Relaxed surfaces of Ba4Ti2O9 (Pmma)

Miller indices refer to the conventional cell with roughly a = 8.0 Å, b = 13.2 Å, c = 4.1 Å. A slab's termination, or an adsorbate's site, needn't be the most stable one. Unless it was free, the lattice is the bulk crystal's, which may come from another functional.

A (010) slab (8 Ba, 18 O and 4 Ti atoms), relaxed in r2SCAN+rVV10 with the first 10 atoms held:
30
Lattice="4.1088 0 0 0 8.0638 0 0 0 26.3196" pbc="T T F"
Ba 2.054 0 11.808
O 0.072 2.016 11.808
Ba 2.054 4.032 11.808
O 4.037 6.048 11.808
O 0 0 13.789
O 2.157 2.016 13.793
Ti 4.02 2.016 13.803
O 0 4.032 13.789
Ti 0.089 6.048 13.803
O 1.952 6.048 13.793
O 0.066 2.016 7.913
O 4.043 6.048 7.913
Ba 2.054 0 7.978
Ba 2.054 4.032 7.978
O 0 0 9.812
O 2.143 2.016 9.805
Ti 4.027 2.016 9.793
O 0 4.032 9.812
Ti 0.082 6.048 9.793
O 1.966 6.048 9.805
Ba 2.054 0 15.65
Ba 2.054 4.032 15.65
O 0.105 2.016 15.725
O 4.004 6.048 15.725
O 2.617 0.464 18.354
Ba 0.468 2.016 18.371
O 2.617 3.568 18.354
O 1.492 4.496 18.354
Ba 3.641 6.048 18.371
O 1.492 7.6 18.354

A (201) slab (32 Ba, 72 O and 16 Ti atoms), relaxed in r2SCAN+rVV10 with the first 50 atoms held:
120
Lattice="11.5132 0 0 0 13.2239 0 0 0 27.3111" pbc="T T F"
Ba 4.546 0 11.912
O 2.081 0 12.157
O 4.301 2.704 12.153
Ba 1.358 2.769 12.217
Ba 7.114 2.769 12.217
Ti 10.056 4.617 12.155
Ba 1.358 6.612 12.217
O 4.287 6.612 12.166
Ba 7.114 6.612 12.217
Ti 10.056 8.607 12.155
Ba 1.358 10.455 12.217
O 4.301 10.52 12.153
Ba 7.114 10.455 12.217
O 0.634 0 12.276
O 9.927 2.704 12.281
Ti 4.173 4.617 12.279
O 9.941 6.612 12.267
Ti 4.173 8.607 12.279
O 9.927 10.52 12.281
Ba 9.682 0 12.521
O 7.041 0 12.939
O 2.843 4.626 13.584
O 2.843 8.598 13.584
O 5.648 4.631 13.656
O 8.453 4.626 13.727
O 11.405 4.631 13.656
O 5.648 8.593 13.656
O 8.453 8.598 13.727
O 11.405 8.593 13.656
O 4.255 0 14.372
Ba 1.614 0 14.79
O 10.662 0 15.035
O 1.368 2.704 15.031
Ti 7.123 4.617 15.032
O 1.355 6.612 15.044
Ti 7.123 8.607 15.032
O 1.368 10.52 15.031
Ba 4.182 2.769 15.094
Ba 9.938 2.769 15.094
Ba 4.182 6.612 15.094
O 7.009 6.612 15.145
Ba 9.938 6.612 15.094
Ba 4.182 10.455 15.094
Ba 9.938 10.455 15.094
O 9.215 0 15.154
O 6.995 2.704 15.158
Ti 1.24 4.617 15.157
Ti 1.24 8.607 15.157
O 6.995 10.52 15.158
Ba 6.75 0 15.399
O 2.682 8.728 8.075
O 5.802 8.703 8.117
O 3.017 4.548 8.176
O 11.267 8.681 8.244
O 10.084 0.092 8.454
O 7.245 3.238 8.67
Ba 7.45 12.999 8.897
O 7.323 6.566 9.085
Ba 4.123 6.847 9.101
O 5.043 0.034 9.182
Ba 4.357 2.71 9.215
Ti 1.31 8.742 9.159
Ba 4.105 10.491 9.215
O 3.6 0.109 9.332
O 1.093 2.793 9.348
Ba 10.015 2.697 9.408
Ti 1.712 4.627 9.356
O 1.278 6.454 9.354
Ba 10.138 6.727 9.386
Ti 6.946 8.682 9.412
Ba 10.088 10.523 9.423
O 7.362 10.551 9.419
Ba 1.128 0.027 9.471
Ti 7.153 4.795 9.568
O 1.291 10.655 9.577
O 9.923 0.117 9.927
O 5.69 4.628 10.623
O 8.683 8.525 10.732
O 8.54 4.59 10.759
O 11.262 4.632 10.799
O 2.878 8.572 10.837
O 5.787 8.569 10.807
O 2.801 4.565 10.851
O 11.422 8.57 10.943
O 7.198 0.067 11.471
O 4.098 13.157 15.84
O 11.387 4.653 16.368
O 5.509 4.655 16.504
O 8.418 4.652 16.474
O 0.034 8.592 16.512
O 8.495 8.659 16.46
O 2.612 4.699 16.579
O 2.756 8.634 16.552
O 5.606 8.595 16.688
O 1.372 13.106 17.384
O 10.005 2.569 17.734
Ti 4.143 8.429 17.744
Ba 10.168 13.197 17.84
Ba 1.208 2.701 17.888
O 3.934 2.673 17.892
Ti 4.35 4.541 17.899
Ba 1.158 6.496 17.925
Ba 1.281 10.527 17.904
O 10.018 6.77 17.957
Ti 9.584 8.596 17.955
O 10.203 10.431 17.963
O 7.696 13.115 17.979
Ba 7.191 2.733 18.096
Ba 6.938 10.514 18.097
O 6.252 13.19 18.129
Ti 9.986 4.481 18.152
Ba 7.173 6.377 18.211
O 3.973 6.658 18.226
Ba 3.846 0.225 18.414
O 4.051 9.986 18.642
O 1.212 13.132 18.857
O 0.029 4.543 19.067
O 8.278 8.676 19.136
O 5.494 4.521 19.194
O 8.614 4.496 19.236

A (111) slab (24 Ba, 54 O and 12 Ti atoms), relaxed in r2SCAN+rVV10 with the first 35 atoms held:
90
Lattice="9.0503 0 0 1.8654 13.7213 0 0 0 26.8624" pbc="T T F"
O 10.512 10.867 11.391
O 3.565 13.663 11.428
Ba 4.387 3.93 11.667
O 7.074 7.919 11.906
O 9.178 10.715 11.943
Ti 1.618 1.742 12.093
O 6.137 1.748 12.107
O 8.912 5.84 12.196
Ba 9.845 13.46 12.406
O 1.691 3.703 12.488
Ba 4.387 7.634 12.692
O 4.227 10.491 12.749
O 3.454 1.533 12.903
Ba 6.918 10.443 12.922
Ti 1.618 5.588 13.158
O 6.137 5.575 13.167
O 7.074 13.131 13.349
Ba 7.979 3.442 13.431
O 1.699 7.474 13.513
O 0.772 1.308 13.695
Ti 5.291 1.296 13.705
Ba 1.855 10.162 13.94
O 3.454 5.351 13.96
O 4.547 10.114 14.113
Ba 4.387 12.971 14.17
O 5.218 3.181 14.375
Ba 7.979 7.145 14.456
O 7.047 1.044 14.667
O 0.772 5.136 14.755
Ti 5.291 5.141 14.769
O 8.646 9.891 14.919
O 10.75 12.686 14.956
Ba 2.522 2.954 15.195
O 5.209 6.942 15.434
O 7.313 9.738 15.471
O 2.898 2.061 7.499
O 2.265 12.078 8.569
Ba 0.876 0.834 8.675
O 8.128 2.655 8.673
Ti 3.66 2.918 8.778
O 1.805 6.98 8.931
O 3.464 4.765 8.956
O 6.225 11.356 9.03
Ba 9.028 11.719 9.135
Ba 6.282 8.464 9.287
O 5.321 2.359 9.422
Ti 3.307 6.544 9.709
O 7.961 6.61 9.727
Ba 0.63 4.511 9.766
O 7.121 0.302 9.948
O 3.885 8.364 9.999
Ti 7.157 2.238 10.051
O 2.641 2.299 10.204
Ba 3.726 11.079 10.202
O 6.526 10.997 10.395
O 5.339 6.261 10.494
Ba 4.423 0.173 10.684
O 7.133 4.106 10.891
Ba 9.744 8.078 10.997
O 8.961 2.02 11.187
Ti 7.09 6.028 11.192
O 2.604 6.113 11.353
O 4.276 0.806 15.552
Ti 8.867 0.819 15.578
O 7.062 4.867 15.719
Ba 8.046 12.531 15.892
O 8.892 2.743 16.023
Ba 2.511 6.736 16.147
O 2.266 9.535 16.419
O 1.545 0.642 16.451
O 4.337 4.536 16.668
Ti 8.752 4.721 16.678
Ba 5.089 9.461 16.657
Ba 6.199 2.416 16.879
O 8.895 6.567 16.945
O 4.977 12.232 16.906
Ti 3.599 0.317 17.193
O 8.078 0.342 17.199
Ba 2.538 11.993 17.402
O 1.606 4.428 17.506
Ba 8.819 8.928 17.692
O 2.579 9.223 17.817
O 5.143 0.071 17.958
O 3.228 2.116 18.086
Ti 3.32 4.001 18.095
O 7.957 4.103 18.185
Ba 6.116 6.054 18.209
O 6.579 8.472 18.3
Ba 0.541 2.133 18.491
O 4.029 4.877 19.394

A (311) slab (40 Ba, 90 O and 20 Ti atoms), relaxed in r2SCAN+rVV10 with the first 55 atoms held:
150
Lattice="13.8475 0 0 -3.6574 14.2684 0 0 0 27.3699" pbc="T T F"
O 7.635 10.117 11.61
O 9.746 12.906 11.64
Ti 3.216 3.158 11.73
O 1.401 10.284 11.725
Ba 10.319 10.508 11.878
O 4.549 14.093 11.891
Ba 2.035 0.018 12.023
O 10.965 7.915 11.983
O 5.074 3.773 12.152
Ba 8.155 7.415 12.203
O 1.984 7.608 12.335
Ti 7.026 4.135 12.4
O 5.193 11.256 12.391
O -1.048 11.441 12.517
Ba 5.705 0.958 12.667
O 8.8 4.745 12.817
O 2.559 4.929 12.944
Ti 0.725 12.05 12.935
O 5.768 8.578 12.999
Ba -0.403 8.77 13.132
O 2.678 12.412 13.183
Ba 9.374 1.899 13.312
O 3.203 2.092 13.444
O 10.634 8.27 13.351
Ba 11.28 5.677 13.456
O 6.351 5.902 13.61
Ti 4.536 13.027 13.604
O 11.853 3.279 13.694
O 0.117 6.069 13.724
Ba 3.266 9.711 13.776
O 6.416 13.354 13.828
O 12.184 1.875 13.858
Ti 1.997 6.395 13.948
O 0.181 13.521 13.942
O 6.987 3.062 14.108
Ba 9.1 13.745 14.096
Ba 0.816 3.255 14.24
O 9.746 11.152 14.201
O 3.855 7.01 14.369
Ba 6.936 10.652 14.42
O 7.631 0.224 14.608
Ti 5.807 7.372 14.617
O 0.765 10.845 14.553
O 1.39 0.409 14.735
Ba 4.485 4.195 14.885
O 7.581 7.982 15.035
Ti 3.164 1.019 15.153
O 1.34 8.166 15.162
O 4.549 11.815 15.217
Ba -1.622 12.007 15.349
O 5.116 1.381 15.4
Ba 8.155 5.136 15.529
O 9.415 11.507 15.569
O 1.984 5.329 15.661
Ba 10.061 8.914 15.674
O 2.496 4.845 7.493
O 4.281 1.263 8.102
O 5.297 5.995 8.318
Ba 4.192 9.026 8.416
Ba 2.069 2.422 8.499
O 1.24 12.745 8.618
Ti 3.434 5.609 8.7
O -0.198 1.604 8.768
O 8.16 2.338 8.818
O 8.5 6.879 8.807
Ba 10.224 13.544 8.903
Ba 8.12 9.639 9.005
O 2.002 9.826 9.119
Ba 5.761 2.996 9.224
O 10.386 11.027 9.164
Ti 6.826 6.48 9.311
O 10.791 9.639 9.332
O 5.199 13.76 9.258
O -1.218 13.819 9.446
Ti 0.706 14.239 9.378
O 2.69 7.085 9.47
Ba 11.688 7.357 9.547
O 12.205 4.795 9.588
O 5.822 10.644 9.649
Ba -0.382 11.124 9.68
Ba 9.469 4.09 9.947
O 6.263 0.56 10.007
Ti 8.297 0.968 10.033
O 3.32 4.417 10.105
O 6.34 7.993 10.118
Ba 3.217 12.158 10.326
O 0.05 8.199 10.43
Ti 1.836 8.861 10.646
O 7.009 5.326 10.706
O 10.015 1.614 10.759
O 3.747 1.731 10.775
Ba 12.571 2.42 10.867
Ba 0.795 5.596 10.933
O 11.876 5.134 10.987
O 3.917 9.149 10.962
Ba 6.841 13.022 11.043
O 0.758 13.098 11.318
O 13.037 0.017 11.411
Ti 5.695 9.847 11.355
O 7.528 2.72 11.453
O 1.349 2.949 11.51
Ba 4.412 6.566 11.722
Ti 7.016 1.978 15.73
O 5.178 9.043 15.823
Ba 2.143 12.813 15.829
O 10.614 6.497 16.015
O -1.238 9.43 15.993
O 8.83 2.23 16.113
O 2.692 2.401 16.242
O 11.024 5.116 16.17
Ti 0.868 9.63 16.233
O 5.796 6.204 16.282
Ba -0.376 6.586 16.48
O 2.658 10.184 16.529
O 12.256 0.011 16.587
Ba 5.775 13.784 16.572
Ba 11.526 2.739 16.733
O -0.457 14.106 16.848
O 6.386 3.334 16.851
Ti 4.629 10.59 17.023
O 0.387 3.37 17.072
O 6.52 11.182 17.107
Ti 1.97 4.403 17.274
O 6.882 0.668 17.433
O 0.198 11.424 17.366
Ba 0.729 0.872 17.466
Ba 3.182 7.614 17.498
O 3.917 4.41 17.762
O 0.591 8.647 17.767
Ti 5.741 5.324 17.895
Ba 6.908 8.44 17.857
O 11.933 0.356 17.988
Ba 4.579 1.922 18.013
Ba 8.675 12.016 18.012
O 3.987 12.323 17.95
Ti -0.226 12.912 18.229
O 7.608 5.277 18.287
O 1.362 5.673 18.263
O 9.607 9.759 18.254
O 10.001 8.367 18.423
O 4.695 9.555 18.422
Ba -1.509 9.79 18.607
Ba 10.092 5.828 18.676
O 10.4 3.501 18.758
O -1.914 12.639 18.763
Ti 3.163 13.687 18.826
Ba 8.218 2.622 18.895
O 5.287 6.627 18.917
O 1.242 13.639 19.136
O 7.758 0.261 19.988

A (101) slab (24 Ba, 54 O and 12 Ti atoms), relaxed in r2SCAN+rVV10 with the first 30 atoms held:
90
Lattice="9.0503 0 0 0 13.2239 0 0 0 26.2548" pbc="T T F"
Ba 1.855 0 11.561
O 4.547 0 11.741
O 1.699 2.704 11.867
O 1.691 6.612 11.884
O 1.699 10.52 11.867
Ti 1.618 4.617 12.027
O 6.137 4.626 12.04
Ti 1.618 8.607 12.027
O 6.137 8.598 12.04
O 8.646 0 12.577
Ba 7.979 2.769 12.863
O 3.454 4.631 12.863
Ba 7.979 6.612 12.863
O 3.454 8.593 12.863
Ba 7.979 10.455 12.863
O 7.313 0 13.15
O 0.772 4.626 13.687
Ti 5.291 4.617 13.7
O 0.772 8.598 13.687
Ti 5.291 8.607 13.7
O 5.218 6.612 13.843
O 5.209 2.704 13.86
O 5.209 10.52 13.86
O 2.361 0 13.986
Ba 5.053 0 14.166
Ba 2.522 2.769 14.694
O 7.047 4.631 14.694
Ba 2.522 6.612 14.694
O 7.047 8.593 14.694
Ba 2.522 10.455 14.694
Ba 3.809 0 7.455
O 3.071 3.295 7.763
O 3.071 9.929 7.763
O 5.952 0 7.868
O 3.275 6.612 8.032
O 8.172 4.577 8.509
Ti 3.634 4.779 8.525
Ti 3.634 8.445 8.525
O 8.172 8.647 8.509
O 1.661 0 8.862
Ba 0.785 2.758 9.124
Ba 0.785 10.466 9.124
Ba 0.659 6.612 9.223
O 0.325 0 9.321
O 5.291 4.597 9.291
O 5.291 8.627 9.291
Ti 7.161 4.588 9.931
Ti 7.161 8.636 9.931
O 2.614 4.675 10.047
O 2.614 8.549 10.047
Ba 6.936 0 10.065
O 7.139 6.612 10.238
O 4.209 0 10.317
O 7.163 2.713 10.342
O 7.163 10.511 10.342
Ba 4.463 2.738 11.074
O 8.976 4.658 11.086
Ba 4.463 6.612 11.137
O 8.976 8.566 11.086
Ba 4.463 10.485 11.074
Ba 9.045 0 15.35
O 2.699 0 15.409
O 8.885 2.649 15.58
O 4.269 4.629 15.626
Ti 8.794 4.608 15.645
O 8.829 6.612 15.568
O 4.269 8.595 15.626
Ti 8.794 8.616 15.645
O 8.885 10.574 15.58
O 6.758 0 16.263
O 1.506 4.67 16.523
O 1.506 8.553 16.523
Ba 6.118 2.787 16.554
Ba 6.132 6.612 16.629
Ba 6.118 10.437 16.554
O 5.483 0 16.918
Ti 3.534 4.632 17.311
O 8.026 4.594 17.324
Ti 3.534 8.592 17.311
O 8.026 8.63 17.324
O 3.088 2.747 17.533
O 3.088 10.477 17.533
O 3.152 6.612 17.576
O 0.799 0 17.897
Ba 3.255 0 17.892
Ba 0.616 6.612 18.038
Ba 0.617 2.577 18.06
Ba 0.617 10.647 18.06
O 5.039 4.581 18.19
O 5.039 8.643 18.19

A (011) slab (24 Ba, 54 O and 12 Ti atoms), relaxed in r2SCAN+rVV10 with the first 48 atoms held:
90
Lattice="8.0638 0 0 0 13.8475 0 0 0 30.0643" pbc="T T F"
Ba 0 8.155 12.249
Ba 4.032 8.155 12.249
Ti 2.016 1.997 12.394
O 0 1.984 12.482
O 4.032 1.984 12.482
O 4.496 10.965 12.537
O 7.6 10.965 12.537
Ti 6.048 1.944 12.563
O 6.048 3.897 13.002
O 2.016 3.855 13.139
Ti 2.016 5.807 13.577
O 0.464 10.634 13.603
O 3.568 10.634 13.603
O 0 5.768 13.658
O 4.032 5.768 13.658
Ti 6.048 5.755 13.747
Ba 0 13.444 13.892
Ba 4.032 13.444 13.892
O 6.048 7.635 14.143
O 6.048 1.401 14.345
O 2.016 7.581 14.317
O 2.016 1.34 14.541
Ba 6.048 10.319 14.617
Ba 0 3.266 15.032
Ba 4.032 3.266 15.032
Ba 2.016 10.061 15.447
O 6.048 5.193 15.523
O 2.016 5.132 15.719
O 6.048 12.8 15.747
O 2.016 12.745 15.922
Ba 0 6.936 16.172
Ba 4.032 6.936 16.172
Ti 2.016 0.778 16.317
O 0 0.765 16.406
O 4.032 0.765 16.406
Ti 6.048 0.725 16.487
O 4.496 9.746 16.461
O 7.6 9.746 16.461
O 6.048 2.678 16.926
O 2.016 2.635 17.063
Ti 2.016 4.588 17.501
O 0.464 9.415 17.527
O 3.568 9.415 17.527
O 0 4.549 17.582
O 4.032 4.549 17.582
Ti 6.048 4.536 17.671
Ba 0 12.225 17.816
Ba 4.032 12.225 17.816
O 7.05 2.316 7.969
O 4.285 3.231 8.57
Ti 6.007 3.488 8.759
O 6.534 5.312 9.103
O 0.13 12.296 9.754
O 3.959 12.277 9.756
Ba 4.046 0.941 9.915
Ba 8.056 0.913 9.863
Ti 5.939 6.934 9.895
O 4.213 7.124 9.918
O 6.733 8.559 10.09
Ba 6.107 11.218 10.263
O 6.123 2.769 10.505
O 1.99 2.563 10.685
Ba 3.902 4.519 11.057
Ba 2.034 11.533 11.091
Ba 0.026 4.463 11.227
O 6.146 6.392 11.68
O 6.041 0.264 11.767
O 1.968 6.374 11.858
O 2.036 0.11 12.012
O 6.027 6.422 18.053
O 6.096 0.159 18.206
O 2.023 6.268 18.297
O 1.918 0.14 18.384
Ba 8.038 2.069 18.837
Ba 4.162 2.014 19.007
Ba 6.03 8.847 18.973
O 6.074 3.97 19.379
O 1.941 3.764 19.559
Ba 1.957 9.162 19.802
O 1.33 11.821 19.974
Ba 4.018 5.592 20.15
O 3.85 13.256 20.146
Ba 0.008 5.62 20.202
Ti 2.125 13.446 20.169
O 4.105 8.103 20.308
O 7.934 8.084 20.31
O 1.53 1.22 20.961
Ti 2.057 3.044 21.305
O 3.778 3.302 21.494
O 1.014 4.216 22.095

A (011) slab (40 Ba, 90 O and 20 Ti atoms), relaxed in r2SCAN+rVV10 with the first 48 atoms held:
150
Lattice="8.0638 0 0 0 13.8475 0 0 0 37.9118" pbc="T T F"
Ba 0 6.936 16.172
Ba 4.032 6.936 16.172
Ti 2.016 0.778 16.317
O 0 0.765 16.406
O 4.032 0.765 16.406
Ti 6.048 0.725 16.487
O 4.496 9.746 16.461
O 7.6 9.746 16.461
O 6.048 2.678 16.926
O 2.016 2.635 17.063
Ti 2.016 4.588 17.501
O 0.464 9.415 17.527
O 3.568 9.415 17.527
O 0 4.549 17.582
O 4.032 4.549 17.582
Ti 6.048 4.536 17.671
Ba 0 12.225 17.816
Ba 4.032 12.225 17.816
O 6.048 6.416 18.066
O 2.016 6.361 18.241
O 6.048 0.181 18.269
O 2.016 0.121 18.465
Ba 6.048 9.1 18.541
Ba 0 2.047 18.956
Ba 4.032 2.047 18.956
O 6.048 3.974 19.447
Ba 2.016 8.842 19.371
O 2.016 3.913 19.643
O 6.048 11.58 19.671
O 2.016 11.526 19.845
Ba 0 5.717 20.096
Ba 4.032 5.717 20.096
Ti 2.016 13.406 20.241
O 0 13.393 20.33
O 4.032 13.393 20.33
O 4.496 8.527 20.385
O 7.6 8.527 20.385
Ti 6.048 13.354 20.411
O 6.048 1.459 20.849
O 2.016 1.416 20.986
Ti 2.016 3.369 21.425
O 0 3.33 21.506
O 4.032 3.33 21.506
O 0.464 8.196 21.451
O 3.568 8.196 21.451
Ti 6.048 3.316 21.594
Ba 0 11.006 21.739
Ba 4.032 11.006 21.739
O 6.989 2.267 8.031
O 4.268 3.238 8.661
Ti 5.993 3.471 8.828
O 6.542 5.281 9.158
O 0.113 12.272 9.718
O 3.982 12.268 9.709
Ba 4.031 0.923 9.931
Ba 8.04 0.883 9.884
Ti 5.984 6.912 9.953
O 4.267 7.196 9.956
O 6.901 8.467 10.064
Ba 6.115 11.036 10.089
O 6.13 2.765 10.594
O 1.976 2.549 10.724
Ba 2.044 11.473 10.974
Ba 3.87 4.517 11.109
Ba 0.041 4.46 11.288
O 6.162 6.381 11.743
O 6.056 0.273 11.809
O 1.958 6.361 11.94
O 2.057 0.091 12.011
Ti 1.98 1.956 12.426
Ba 0.005 8.14 12.362
Ba 3.976 8.073 12.35
O 4.565 10.85 12.36
O 7.556 10.936 12.407
Ti 6.01 1.948 12.538
O 4.052 2.025 12.508
O 0.035 1.997 12.566
O 6.075 3.95 13.082
O 2.043 3.874 13.188
O 3.565 10.627 13.364
O 0.471 10.654 13.413
Ti 1.967 5.782 13.666
O 4.064 5.776 13.7
Ti 6.007 5.734 13.773
O 0.028 5.757 13.764
Ba 4.049 13.422 13.808
Ba 8.038 13.427 13.798
O 6.064 7.685 14.167
O 6.04 1.392 14.369
O 2.044 7.618 14.394
O 2.029 1.32 14.555
Ba 6.043 10.345 14.589
Ba 4.04 3.245 15.044
Ba 8.042 3.239 15.061
Ba 2.022 10.107 15.367
O 6.042 5.2 15.575
O 2.027 5.131 15.738
O 6.047 12.783 15.756
O 2.02 12.731 15.922
O 6.043 5.211 21.989
O 2.017 5.159 22.156
O 6.037 12.811 22.174
O 2.022 12.742 22.336
Ba 6.042 7.835 22.544
Ba 4.024 0.85 22.867
Ba 0.022 0.855 22.851
Ba 2.021 7.597 23.323
O 6.035 2.775 23.357
O 2.024 2.702 23.543
O 6.02 10.324 23.517
O 2 10.256 23.744
Ba 0.025 4.515 24.113
Ba 4.014 4.52 24.103
Ti 2.057 12.208 24.139
O 8.036 12.185 24.147
O 3.999 12.166 24.212
Ti 6.097 12.16 24.245
O 4.499 7.315 24.548
O 7.592 7.288 24.498
O 6.021 0.22 24.723
O 1.988 0.144 24.83
O 8.029 2.097 25.346
Ti 2.054 2.146 25.374
O 4.012 2.07 25.404
Ti 6.084 2.138 25.486
O 0.508 7.006 25.505
O 3.499 7.092 25.552
Ba 8.058 9.802 25.55
Ba 4.088 9.869 25.562
O 6.006 4.003 25.901
O 6.106 11.581 25.972
O 2.008 3.822 26.103
O 1.902 11.561 26.169
Ba 8.023 13.481 26.624
Ba 4.194 13.425 26.803
Ba 6.02 6.469 26.938
O 6.088 1.546 27.188
O 1.934 1.329 27.318
Ba 1.949 6.906 27.823
O 1.163 9.475 27.847
Ba 0.023 3.211 28.028
Ba 4.033 3.171 27.981
O 3.797 10.746 27.956
Ti 2.08 11.03 27.959
O 4.082 5.674 28.203
O 7.95 5.67 28.194
O 1.521 12.661 28.754
Ti 2.071 0.623 29.083
O 3.796 0.856 29.251
O 1.075 1.827 29.881

A (211) slab (32 Ba, 72 O and 16 Ti atoms), relaxed in r2SCAN+rVV10 with the first 43 atoms held:
120
Lattice="11.5132 0 0 2.9326 13.5334 0 0 0 27.8212" pbc="T T F"
O 7.041 11.85 11.77
Ti 7.123 2.995 11.985
Ti 1.24 2.968 12.106
O 1.355 4.942 12.421
Ba 4.182 4.931 12.47
O 7.009 4.92 12.519
Ba 9.938 4.931 12.47
Ti 7.123 6.893 12.833
Ti 12.753 6.867 12.955
O 12.882 8.763 13.239
O 4.255 11.545 13.17
Ba 4.182 8.686 13.287
Ba 9.938 8.686 13.287
O 11.423 2.7 13.384
O 6.995 8.736 13.363
O 2.715 2.689 13.455
O 5.52 2.669 13.524
O 8.472 2.689 13.455
Ba 13.127 11.456 13.579
O 10.662 11.404 13.818
O 9.215 11.379 13.934
O 11.423 6.58 14.228
Ba 6.75 11.327 14.173
O 2.715 6.561 14.297
O 8.472 6.561 14.297
O 9.949 0.514 14.389
O 5.52 6.55 14.368
O 4.062 0.487 14.513
Ba 1.249 0.564 14.465
Ba 7.006 0.564 14.465
O 4.108 11.238 14.582
Ti 4.191 2.383 14.797
Ti 9.821 2.356 14.918
O 9.935 4.33 15.233
Ba 1.249 4.319 15.282
O 4.076 4.308 15.331
Ba 7.006 4.319 15.282
Ti 4.191 6.281 15.645
Ti 9.821 6.255 15.767
O 12.835 10.933 15.982
Ba 7.006 8.074 16.099
Ba 12.762 8.074 16.099
O 9.949 8.151 16.051
O 11.556 3.906 8.059
O 4.275 2.705 8.166
Ba 12.815 12.931 8.23
Ba 1.567 1.887 8.549
O 3.668 13.164 8.478
O 9.618 1.983 8.719
Ba 6.96 1.756 8.791
O 10.446 13.002 8.763
O 11.283 7.822 8.87
O 2.857 7.859 8.876
Ti 10.262 3.658 9.224
O 4.419 5.654 9.405
Ba 1.323 5.761 9.404
Ti 4.22 3.811 9.52
O 9.744 5.557 9.567
Ba 7.132 5.539 9.854
Ti 10.156 7.485 10.142
Ti 4.01 7.558 10.154
O 7.142 12.186 10.332
Ba 12.824 9.352 10.363
O 2.738 3.424 10.485
O 4.437 9.332 10.545
O 5.611 3.339 10.623
O 9.725 9.264 10.578
Ba 4.502 12.067 10.558
O 11.322 3.301 10.683
O 8.348 3.364 10.674
Ba 7.067 9.405 10.735
O 13.571 12.007 10.839
Ba 9.712 11.987 10.933
O 12.155 11.952 11.073
O 5.744 7.118 11.434
O 1.409 1.19 11.504
O 8.422 7.126 11.492
O 11.397 7.14 11.476
O 2.795 7.162 11.472
O 6.94 1.149 11.591
Ba 9.903 1.156 11.62
Ba 4.141 1.083 11.808
O 8.464 2.12 16.107
O 2.599 2.112 16.211
O 5.467 2.105 16.184
O 3.989 8.126 16.162
O 11.214 2.141 16.255
O 7.685 10.811 16.685
O 6.262 10.823 16.834
Ba 10.142 10.774 16.812
O 5.481 5.964 17.021
O 8.528 5.964 16.981
O 9.965 13.421 16.978
O 11.304 5.966 17.119
O 2.63 5.885 17.21
Ba 3.82 10.792 17.167
Ba 12.733 13.442 17.186
O 3.888 13.504 17.174
Ba 7.169 13.505 17.328
O 12.713 10.565 17.398
Ti 1.437 1.747 17.58
Ti 7.043 1.663 17.806
O 6.986 3.725 17.941
Ba 9.693 3.655 18.175
Ti 1.186 5.446 18.225
Ba 4.289 3.537 18.28
O 1.009 3.594 18.292
O 8.569 1.454 18.747
Ti 6.939 5.636 18.704
O 6.966 7.559 18.725
O 2.605 1.388 18.819
O 5.655 1.398 18.868
Ba 4.088 7.348 19.068
Ba 9.882 7.386 19.093
O 9.328 9.778 19.062
O 4.698 9.743 19.301
Ba 7.019 10.022 19.437
O 12.635 6.552 19.559
O 5.495 5.378 19.733
O 8.448 5.405 19.685

A (100) slab (16 Ba, 36 O and 8 Ti atoms), relaxed in r2SCAN+rVV10 with the first 21 atoms held:
60
Lattice="4.1088 0 0 0 13.2239 0 0 0 30.3758" pbc="T T F"
O 2.612 0 13.484
Ba 2.054 2.769 13.948
O 0 4.631 13.948
Ba 2.054 6.612 13.948
O 0 8.593 13.948
Ba 2.054 10.455 13.948
O 1.496 0 14.412
Ba 3.674 0 15.964
O 4.018 2.704 15.964
Ti 0.089 4.617 15.964
O 1.952 4.626 15.964
O 4.037 6.612 15.964
Ti 0.089 8.607 15.964
O 1.952 8.598 15.964
O 4.018 10.52 15.964
O 1.496 0 17.516
Ba 2.054 2.769 17.98
O 0 4.631 17.98
Ba 2.054 6.612 17.98
O 0 8.593 17.98
Ba 2.054 10.455 17.98
Ba 3.794 0 7.711
O 3.993 6.612 7.945
O 3.989 2.73 8.001
O 1.888 4.646 8.014
O 1.888 8.578 8.014
O 3.989 10.494 8.001
Ti 0.095 4.644 8.103
Ti 0.095 8.58 8.103
O 1.622 0 9.153
Ba 2.047 2.748 9.834
Ba 2.047 10.476 9.834
Ba 2.054 6.612 9.912
O 4.098 4.649 9.976
O 4.098 8.574 9.976
O 2.708 0 10.121
Ba 0.436 0 11.877
O 0.082 2.678 11.962
O 2.155 4.611 11.965
Ti 4.006 4.606 11.98
O 0.059 6.612 11.973
O 2.155 8.613 11.965
Ti 4.006 8.618 11.98
O 0.082 10.546 11.962
O 2.583 0 18.471
O 2.155 4.617 20.03
O 2.155 8.606 20.03
Ba 0.356 0 20.063
O 0.097 2.665 20.057
Ti 4.062 4.595 20.066
O 0.078 6.612 20.053
Ti 4.062 8.628 20.066
O 0.097 10.559 20.057
O 2.469 0 21.585
Ba 2.121 2.654 21.927
Ba 2.042 6.612 21.867
Ba 2.121 10.57 21.927
O 0.056 4.592 21.968
O 0.056 8.632 21.968
O 1.325 0 22.516
